Relaxed structures from a DFT study of Bi on Rh's site at the 1/2⟨110⟩ 60° dislocation in Rh (Fm-3m)

They can include metastable forms and reference structures, such as a clean host or a free molecule. Learned potentials proposed many of the starting structures, and made any amorphous part.

The defect in the dipole's cell (BiRh629), relaxed in PBEsol with the first 420 atoms held:
630
Lattice="40.6923 0 -0.6684 1.2043 26.2167 0.6924 0 0 8.0214" pbc="T T T"
Rh 19.523 1.009 -0.283
Rh 39.639 9.877 -0.299
Rh 29.058 0.848 -0.168
Rh 24.29 0.858 -0.246
Rh 25.884 3.016 -0.175
Rh 21.156 3.115 -0.21
Rh 22.783 5.244 -0.15
Rh 38.204 7.618 -0.202
Rh 35.098 9.699 -0.171
Rh 36.579 11.949 -0.233
Rh 33.828 0.95 -0.06
Rh 30.61 3.037 -0.112
Rh 35.337 3.162 -0.056
Rh 27.461 5.187 -0.125
Rh 32.133 5.243 -0.098
Rh 36.815 5.379 -0.078
Rh 33.62 7.463 -0.122
Rh 38.6 1.124 0.007
Rh 40.088 3.338 0.003
Rh 2.021 7.829 0.24
Rh 33.509 24.956 0.602
Rh 0.868 5.543 0.703
Rh 35.343 20.712 0.672
Rh 36.815 22.917 0.705
Rh 38.303 25.131 0.701
Rh 2.701 1.299 0.774
Rh 40.088 20.876 0.786
Rh 41.566 23.092 0.764
Rh 7.524 1.367 0.937
Rh 4.237 3.482 0.891
Rh 40.325 14.306 0.942
Rh 38.699 18.637 0.91
Rh 17.13 1.117 1.041
Rh 12.33 1.321 1.006
Rh 9.119 3.534 1.036
Rh 40.47 7.722 1.049
Rh 38.845 12.043 1.031
Rh 37.264 16.377 1.008
Rh 26.672 0.838 1.121
Rh 21.91 0.917 1.071
Rh 23.523 3.05 1.142
Rh 18.78 3.206 1.115
Rh 13.991 3.427 1.091
Rh 5.761 5.64 1.101
Rh 37.373 9.78 1.11
Rh 35.793 14.118 1.095
Rh 31.446 0.884 1.229
Rh 28.246 3.013 1.191
Rh 25.124 5.201 1.198
Rh 29.797 5.202 1.227
Rh 20.435 5.313 1.179
Rh 34.471 5.305 1.249
Rh 15.682 5.508 1.171
Rh 10.679 5.668 1.161
Rh 31.317 7.41 1.23
Rh 35.918 7.533 1.186
Rh 13.092 7.872 1.235
Rh 32.817 9.634 1.207
Rh 34.31 11.87 1.167
Rh 36.211 1.033 1.312
Rh 32.972 3.09 1.255
Rh 37.709 3.246 1.306
Rh 39.172 5.462 1.281
Rh 8.712 7.89 1.279
Rh 14.644 9.988 1.295
Rh 10.167 10.113 1.344
Rh 4.257 7.856 1.431
Rh 5.706 10.07 1.444
Rh 7.198 12.293 1.428
Rh 11.697 12.292 1.371
Rh 13.247 14.443 1.402
Rh 8.709 14.504 1.432
Rh 2.382 25.305 1.436
Rh 2.685 12.212 1.54
Rh 4.172 14.444 1.496
Rh 1.112 16.556 1.548
Rh 5.676 16.668 1.478
Rh 10.244 16.691 1.451
Rh 2.59 18.792 1.498
Rh 7.199 18.879 1.478
Rh 11.812 18.861 1.483
Rh 4.077 21.012 1.474
Rh 13.427 21.012 1.526
Rh 8.749 21.069 1.501
Rh 5.6 23.218 1.488
Rh 7.151 25.407 1.544
Rh 1.209 9.975 1.613
Rh 15.054 23.141 1.586
Rh 10.326 23.24 1.551
Rh 11.919 25.398 1.622
Rh 16.687 25.248 1.658
Rh 31.1 24.913 1.846
Rh 34.413 22.821 1.972
Rh 35.906 25.035 1.999
Rh 0.304 1.219 2.051
Rh 1.797 3.434 2.077
Rh 37.731 20.793 2.1
Rh 39.194 23.009 2.075
Rh 40.692 25.222 2.07
Rh 5.11 1.342 2.204
Rh 40.986 18.722 2.196
Rh 9.931 1.367 2.315
Rh 6.673 3.512 2.323
Rh 3.327 5.594 2.303
Rh 41.111 12.137 2.288
Rh 39.531 16.474 2.272
Rh 36.434 18.532 2.334
Rh 24.29 0.858 2.428
Rh 19.523 1.009 2.391
Rh 14.732 1.227 2.363
Rh 16.392 3.313 2.441
Rh 11.568 3.517 2.406
Rh 39.639 9.877 2.374
Rh 36.579 11.949 2.441
Rh 38.059 14.212 2.351
Rh 35.003 16.28 2.438
Rh 29.058 0.848 2.506
Rh 25.884 3.016 2.499
Rh 21.156 3.115 2.464
Rh 22.783 5.244 2.524
Rh 27.461 5.187 2.549
Rh 18.073 5.403 2.511
Rh 13.223 5.612 2.504
Rh 8.193 5.663 2.482
Rh 38.204 7.618 2.472
Rh 35.098 9.699 2.502
Rh 33.828 0.95 2.613
Rh 30.61 3.037 2.562
Rh 35.337 3.162 2.617
Rh 32.133 5.243 2.576
Rh 36.815 5.379 2.596
Rh 33.62 7.463 2.552
Rh 15.296 7.746 2.563
Rh 10.905 7.923 2.589
Rh 38.6 1.124 2.681
Rh 40.088 3.338 2.677
Rh 6.492 7.859 2.666
Rh 7.936 10.096 2.723
Rh 12.404 10.082 2.652
Rh 9.446 12.31 2.731
Rh 4.946 12.263 2.812
Rh 6.442 14.485 2.795
Rh 10.978 14.492 2.751
Rh 3.393 16.621 2.843
Rh 7.96 16.694 2.798
Rh 12.528 16.655 2.783
Rh 4.893 18.845 2.82
Rh 9.506 18.885 2.816
Rh 1.739 20.95 2.801
Rh 6.413 21.054 2.822
Rh 3.238 23.165 2.794
Rh 4.764 25.371 2.82
Rh 2.021 7.829 2.913
Rh 3.464 10.04 2.855
Rh 1.901 14.385 2.884
Rh 11.086 21.055 2.852
Rh 7.963 23.243 2.859
Rh 12.687 23.206 2.908
Rh 9.538 25.418 2.928
Rh 14.3 25.339 2.979
Rh 35.343 20.712 3.346
Rh 33.509 24.956 3.276
Rh 2.701 1.299 3.447
Rh 0.868 5.543 3.376
Rh 36.815 22.917 3.379
Rh 41.566 23.092 3.438
Rh 38.303 25.131 3.375
Rh 40.088 20.876 3.459
Rh 7.524 1.367 3.611
Rh 4.237 3.482 3.565
Rh 40.325 14.306 3.616
Rh 38.699 18.637 3.584
Rh 21.91 0.917 3.744
Rh 17.13 1.117 3.714
Rh 12.33 1.321 3.679
Rh 9.119 3.534 3.71
Rh 40.47 7.722 3.722
Rh 38.845 12.043 3.705
Rh 37.264 16.377 3.682
Rh 26.672 0.838 3.795
Rh 23.523 3.05 3.816
Rh 18.78 3.206 3.788
Rh 13.991 3.427 3.765
Rh 15.682 5.508 3.845
Rh 5.761 5.64 3.775
Rh 10.679 5.668 3.835
Rh 37.373 9.78 3.784
Rh 34.31 11.87 3.84
Rh 35.793 14.118 3.769
Rh 31.446 0.884 3.903
Rh 28.247 3.013 3.864
Rh 32.972 3.09 3.929
Rh 25.124 5.201 3.871
Rh 29.797 5.202 3.901
Rh 20.435 5.313 3.852
Rh 34.471 5.305 3.923
Rh 31.317 7.41 3.904
Rh 35.918 7.533 3.86
Rh 13.092 7.872 3.909
Rh 32.817 9.634 3.881
Rh 36.211 1.033 3.985
Rh 37.709 3.246 3.98
Rh 39.172 5.462 3.955
Rh 8.712 7.89 3.953
Rh 14.644 9.988 3.969
Rh 10.167 10.113 4.018
Rh 11.697 12.292 4.044
Rh 4.257 7.856 4.105
Rh 5.706 10.07 4.117
Rh 7.198 12.293 4.102
Rh 13.247 14.443 4.076
Rh 8.709 14.504 4.106
Rh 10.244 16.691 4.125
Rh 4.077 21.012 4.148
Rh 2.382 25.305 4.11
Rh 2.685 12.212 4.213
Rh 4.172 14.444 4.17
Rh 1.112 16.556 4.222
Rh 5.676 16.668 4.152
Rh 2.59 18.792 4.172
Rh 7.199 18.879 4.152
Rh 11.812 18.861 4.156
Rh 13.427 21.012 4.2
Rh 8.749 21.069 4.175
Rh 5.6 23.218 4.161
Rh 10.326 23.24 4.225
Rh 7.151 25.407 4.217
Rh 1.209 9.975 4.286
Rh 15.054 23.141 4.26
Rh 16.687 25.248 4.332
Rh 11.919 25.398 4.295
Rh 31.1 24.913 4.519
Rh 34.413 22.821 4.646
Rh 0.304 1.219 4.725
Rh 39.194 23.009 4.749
Rh 35.906 25.035 4.672
Rh 40.692 25.222 4.744
Rh 1.797 3.434 4.751
Rh 37.731 20.793 4.774
Rh 5.11 1.342 4.877
Rh 39.531 16.474 4.946
Rh 40.986 18.722 4.87
Rh 14.732 1.227 5.036
Rh 9.931 1.367 4.989
Rh 6.672 3.512 4.996
Rh 3.327 5.594 4.977
Rh 39.639 9.877 5.048
Rh 41.111 12.137 4.962
Rh 38.059 14.212 5.025
Rh 36.434 18.532 5.008
Rh 24.29 0.858 5.102
Rh 19.523 1.009 5.065
Rh 21.156 3.115 5.138
Rh 16.392 3.313 5.115
Rh 11.568 3.517 5.079
Rh 38.204 7.618 5.146
Rh 36.579 11.949 5.114
Rh 35.003 16.28 5.112
Rh 29.058 0.848 5.18
Rh 25.884 3.016 5.173
Rh 30.61 3.037 5.236
Rh 22.783 5.244 5.198
Rh 27.461 5.187 5.223
Rh 32.133 5.243 5.25
Rh 18.073 5.403 5.184
Rh 13.223 5.612 5.177
Rh 8.193 5.663 5.156
Rh 33.62 7.463 5.226
Rh 15.296 7.746 5.237
Rh 35.098 9.699 5.176
Rh 33.828 0.95 5.287
Rh 35.337 3.162 5.291
Rh 40.088 3.338 5.35
Rh 36.815 5.379 5.27
Rh 6.492 7.859 5.34
Rh 10.905 7.923 5.263
Rh 12.404 10.082 5.325
Rh 38.6 1.124 5.354
Rh 7.936 10.096 5.397
Rh 9.446 12.31 5.404
Rh 10.978 14.492 5.425
Rh 3.464 10.04 5.529
Rh 4.946 12.263 5.486
Rh 6.442 14.485 5.469
Rh 3.393 16.621 5.517
Rh 7.96 16.694 5.472
Rh 12.528 16.655 5.456
Rh 4.893 18.845 5.494
Rh 9.506 18.885 5.49
Rh 1.739 20.95 5.475
Rh 6.413 21.054 5.496
Rh 11.086 21.055 5.526
Rh 3.238 23.165 5.468
Rh 7.963 23.243 5.533
Rh 4.764 25.371 5.494
Rh 2.021 7.829 5.587
Rh 1.901 14.385 5.557
Rh 12.687 23.206 5.582
Rh 9.538 25.418 5.602
Rh 14.3 25.339 5.653
Rh 33.509 24.956 5.95
Rh 0.868 5.543 6.05
Rh 35.343 20.712 6.02
Rh 38.303 25.131 6.049
Rh 2.701 1.299 6.121
Rh 40.088 20.876 6.133
Rh 36.815 22.917 6.052
Rh 41.566 23.092 6.112
Rh 4.237 3.482 6.239
Rh 7.524 1.367 6.284
Rh 40.325 14.306 6.29
Rh 38.699 18.637 6.258
Rh 21.91 0.917 6.418
Rh 17.13 1.117 6.388
Rh 12.33 1.321 6.353
Rh 13.991 3.427 6.438
Rh 9.119 3.534 6.383
Rh 5.761 5.64 6.449
Rh 40.47 7.722 6.396
Rh 38.845 12.043 6.378
Rh 35.793 14.118 6.442
Rh 37.264 16.377 6.356
Rh 26.672 0.838 6.469
Rh 23.523 3.05 6.489
Rh 28.247 3.013 6.538
Rh 18.78 3.206 6.462
Rh 25.124 5.201 6.545
Rh 20.435 5.313 6.526
Rh 15.682 5.508 6.518
Rh 10.679 5.668 6.509
Rh 35.918 7.533 6.533
Rh 37.373 9.78 6.457
Rh 34.31 11.87 6.514
Rh 31.446 0.884 6.576
Rh 32.972 3.09 6.603
Rh 29.797 5.202 6.575
Rh 34.471 5.305 6.596
Rh 39.172 5.462 6.629
Rh 31.317 7.41 6.577
Rh 8.712 7.89 6.627
Rh 13.092 7.872 6.583
Rh 32.817 9.634 6.554
Rh 14.644 9.988 6.643
Rh 36.211 1.033 6.659
Rh 37.709 3.246 6.654
Rh 10.167 10.113 6.691
Rh 11.697 12.292 6.718
Rh 4.257 7.856 6.778
Rh 5.706 10.071 6.791
Rh 7.198 12.293 6.775
Rh 4.172 14.444 6.843
Rh 13.247 14.443 6.75
Rh 8.709 14.504 6.78
Rh 5.676 16.668 6.826
Rh 10.244 16.691 6.799
Rh 2.59 18.792 6.846
Rh 7.199 18.879 6.826
Rh 11.812 18.861 6.83
Rh 4.077 21.012 6.821
Rh 8.749 21.069 6.848
Rh 5.6 23.218 6.835
Rh 2.382 25.305 6.784
Rh 2.685 12.212 6.887
Rh 1.112 16.556 6.895
Rh 13.427 21.012 6.874
Rh 15.054 23.141 6.934
Rh 10.326 23.24 6.898
Rh 7.151 25.407 6.891
Rh 1.209 9.975 6.96
Rh 16.687 25.248 7.006
Rh 11.919 25.398 6.969
Rh 31.1 24.913 7.193
Rh 34.413 22.821 7.319
Rh 35.906 25.035 7.346
Rh 0.304 1.219 7.398
Rh 1.797 3.434 7.424
Rh 37.731 20.793 7.447
Rh 39.194 23.009 7.422
Rh 40.692 25.222 7.417
Rh 40.986 18.722 7.544
Rh 5.11 1.342 7.551
Rh 41.111 12.137 7.635
Rh 39.531 16.474 7.62
Rh 14.732 1.227 7.71
Rh 9.931 1.367 7.662
Rh 6.672 3.512 7.67
Rh 3.327 5.594 7.651
Rh 38.059 14.212 7.698
Rh 36.434 18.532 7.681
Rh 16.392 3.313 7.788
Rh 11.568 3.517 7.753
Rh 8.193 5.663 7.829
Rh 35.003 16.28 7.785
Rh 18.073 5.403 7.858
Rh 13.223 5.612 7.851
Rh 15.296 7.746 7.911
Rh 10.905 7.924 7.936
Rh 6.492 7.859 8.014
Rh 12.404 10.082 7.999
Rh 7.936 10.096 8.07
Rh 9.446 12.31 8.078
Rh 6.442 14.485 8.143
Rh 10.978 14.492 8.1
Rh 7.96 16.694 8.146
Rh 12.528 16.655 8.131
Rh 1.739 20.95 8.149
Rh 3.238 23.165 8.142
Rh 3.464 10.04 8.202
Rh 4.946 12.263 8.16
Rh 1.901 14.385 8.232
Rh 3.393 16.621 8.191
Rh 4.893 18.845 8.168
Rh 9.506 18.885 8.164
Rh 6.413 21.054 8.171
Rh 11.086 21.055 8.2
Rh 7.963 23.243 8.207
Rh 4.764 25.371 8.168
Rh 12.687 23.206 8.256
Rh 14.3 25.339 8.327
Rh 9.538 25.418 8.276
Rh 33.53 14.041 -0.164
Rh 24.399 7.39 -0.108
Rh 29.013 7.374 -0.103
Rh 19.803 7.52 -0.114
Rh 25.97 9.551 -0.079
Rh 30.536 9.584 -0.104
Rh 21.404 9.653 -0.066
Rh 27.506 11.745 -0.061
Rh 32.042 11.809 -0.121
Rh 29.02 13.958 -0.054
Rh 22.963 11.79 -0.028
Rh 24.53 13.897 0.025
Rh 26.097 16.145 0.059
Rh 21.516 16.285 0.122
Rh 27.526 18.36 0.106
Rh 23.102 18.482 0.189
Rh 25.52 20.618 0.231
Rh 30.448 20.616 0.273
Rh 27.096 22.727 0.343
Rh 22.21 22.85 0.287
Rh 23.879 24.944 0.372
Rh 28.688 24.891 0.439
Rh 31.971 22.773 0.482
Rh 34.194 18.426 1.138
Rh 22.096 7.442 1.226
Rh 26.707 7.366 1.234
Rh 17.534 7.623 1.223
Rh 28.255 9.555 1.248
Rh 31.274 13.989 1.234
Rh 32.753 16.214 1.196
Rh 23.682 9.586 1.266
Rh 19.138 9.755 1.274
Rh 25.243 11.731 1.301
Rh 29.774 11.765 1.251
Rh 20.7 11.892 1.317
Rh 16.196 12.116 1.34
Rh 26.776 13.934 1.32
Rh 28.306 16.155 1.332
Rh 22.262 14.035 1.355
Rh 17.759 14.25 1.383
Rh 23.805 16.19 1.442
Rh 19.298 16.392 1.445
Rh 14.8 16.59 1.444
Rh 29.734 18.401 1.39
Rh 25.317 18.34 1.46
Rh 20.893 18.515 1.502
Rh 16.397 18.733 1.49
Rh 18.136 20.856 1.541
Rh 28.012 20.592 1.571
Rh 22.989 20.697 1.567
Rh 24.647 22.761 1.649
Rh 19.813 22.949 1.611
Rh 32.882 20.661 1.741
Rh 29.535 22.743 1.726
Rh 26.282 24.893 1.736
Rh 21.472 25.04 1.688
Rh 33.53 14.041 2.51
Rh 24.399 7.387 2.566
Rh 29.013 7.374 2.571
Rh 19.805 7.523 2.56
Rh 25.97 9.555 2.595
Rh 30.536 9.585 2.57
Rh 21.405 9.662 2.606
Rh 16.885 9.867 2.619
Rh 27.513 11.741 2.613
Rh 22.966 11.806 2.643
Rh 32.041 11.809 2.553
Rh 29.027 13.95 2.618
Rh 30.517 16.181 2.605
Rh 31.964 18.399 2.622
Rh 18.446 12.001 2.665
Rh 13.948 12.222 2.691
Rh 24.523 13.952 2.671
Rh 20.01 14.137 2.707
Rh 15.506 14.359 2.73
Rh 26.061 16.139 2.702
Rh 21.557 16.278 2.76
Rh 17.065 16.498 2.778
Rh 23.114 18.421 2.824
Rh 27.511 18.361 2.775
Rh 18.659 18.64 2.832
Rh 14.111 18.809 2.824
Rh 25.513 20.597 2.894
Rh 30.449 20.616 2.947
Rh 20.529 20.759 2.884
Rh 15.774 20.944 2.872
Rh 17.428 23.051 2.937
Rh 27.09 22.723 3.016
Rh 22.215 22.85 2.96
Rh 23.878 24.947 3.045
Rh 19.077 25.142 3.01
Rh 28.686 24.89 3.113
Rh 31.972 22.773 3.156
Rh 34.194 18.426 3.813
Rh 22.096 7.443 3.899
Rh 26.706 7.366 3.905
Rh 17.534 7.623 3.897
Rh 23.682 9.588 3.937
Rh 28.255 9.555 3.924
Rh 19.137 9.754 3.947
Rh 29.774 11.766 3.928
Rh 31.273 13.988 3.911
Rh 32.753 16.213 3.868
Rh 25.244 11.73 3.954
Rh 20.699 11.891 3.991
Rh 16.195 12.115 4.014
Rh 26.78 13.932 3.978
Rh 22.262 14.032 4.029
Rh 23.814 16.174 4.026
Rh 28.307 16.153 3.985
Rh 17.757 14.249 4.056
Rh 19.3 16.39 4.101
Rh 14.8 16.589 4.116
Rh 25.314 18.339 4.149
Rh 29.731 18.4 4.06
Rh 20.899 18.514 4.158
Rh 16.396 18.733 4.167
Rh 28.013 20.592 4.244
Rh 22.982 20.698 4.217
Rh 18.135 20.856 4.216
Rh 24.64 22.763 4.319
Rh 19.813 22.949 4.286
Rh 32.882 20.661 4.415
Rh 29.536 22.743 4.4
Rh 26.28 24.893 4.41
Rh 21.473 25.039 4.362
Rh 24.398 7.39 5.24
Rh 29.013 7.374 5.245
Rh 19.803 7.52 5.233
Rh 30.536 9.584 5.244
Rh 32.041 11.809 5.227
Rh 33.529 14.041 5.184
Rh 25.97 9.552 5.27
Rh 21.403 9.655 5.277
Rh 16.884 9.865 5.293
Rh 27.506 11.745 5.289
Rh 22.964 11.791 5.312
Rh 18.442 11.999 5.337
Rh 24.535 13.892 5.307
Rh 29.02 13.959 5.294
Rh 26.101 16.134 5.338
Rh 30.52 16.183 5.28
Rh 31.961 18.401 5.295
Rh 13.948 12.222 5.364
Rh 20.004 14.13 5.381
Rh 15.507 14.358 5.404
Rh 21.517 16.274 5.402
Rh 27.52 18.358 5.443
Rh 17.06 16.499 5.452
Rh 23.109 18.482 5.475
Rh 18.668 18.633 5.504
Rh 14.11 18.809 5.498
Rh 15.773 20.944 5.546
Rh 25.52 20.622 5.555
Rh 30.448 20.615 5.621
Rh 20.53 20.753 5.557
Rh 22.209 22.85 5.637
Rh 17.428 23.052 5.611
Rh 27.097 22.729 5.69
Rh 23.878 24.944 5.719
Rh 19.077 25.142 5.684
Rh 31.971 22.773 5.83
Rh 28.687 24.891 5.786
Rh 32.753 16.214 6.543
Rh 34.193 18.426 6.486
Rh 22.095 7.443 6.573
Rh 26.706 7.366 6.58
Rh 17.534 7.622 6.571
Rh 23.683 9.59 6.612
Rh 28.254 9.557 6.597
Rh 19.137 9.753 6.621
Rh 25.237 11.741 6.64
Rh 29.773 11.767 6.6
Rh 31.272 13.988 6.583
Rh 20.689 11.865 6.663
Rh 16.196 12.116 6.688
Rh 26.768 13.942 6.663
Rh 22.232 13.963 6.699
Rh 17.759 14.253 6.73
Bi 23.809 16.178 6.743
Rh 28.294 16.158 6.673
Rh 29.731 18.398 6.734
Rh 19.311 16.386 6.782
Rh 14.801 16.589 6.791
Rh 25.348 18.419 6.824
Rh 20.91 18.508 6.838
Rh 16.399 18.733 6.839
Rh 28.012 20.593 6.917
Rh 22.999 20.687 6.9
Rh 18.136 20.855 6.889
Rh 24.643 22.761 6.995
Rh 19.814 22.946 6.959
Rh 21.473 25.037 7.035
Rh 32.882 20.662 7.088
Rh 29.536 22.744 7.074
Rh 26.282 24.893 7.084
Rh 16.885 9.866 7.966
Rh 18.442 12 8.014
Rh 13.948 12.222 8.038
Rh 30.521 16.182 7.951
Rh 31.961 18.401 7.97
Rh 20.005 14.133 8.056
Rh 15.508 14.358 8.077
Rh 17.061 16.499 8.124
Rh 18.667 18.634 8.177
Rh 14.111 18.808 8.172
Rh 20.531 20.753 8.231
Rh 15.773 20.944 8.22
Rh 17.428 23.052 8.284
Rh 19.077 25.142 8.357
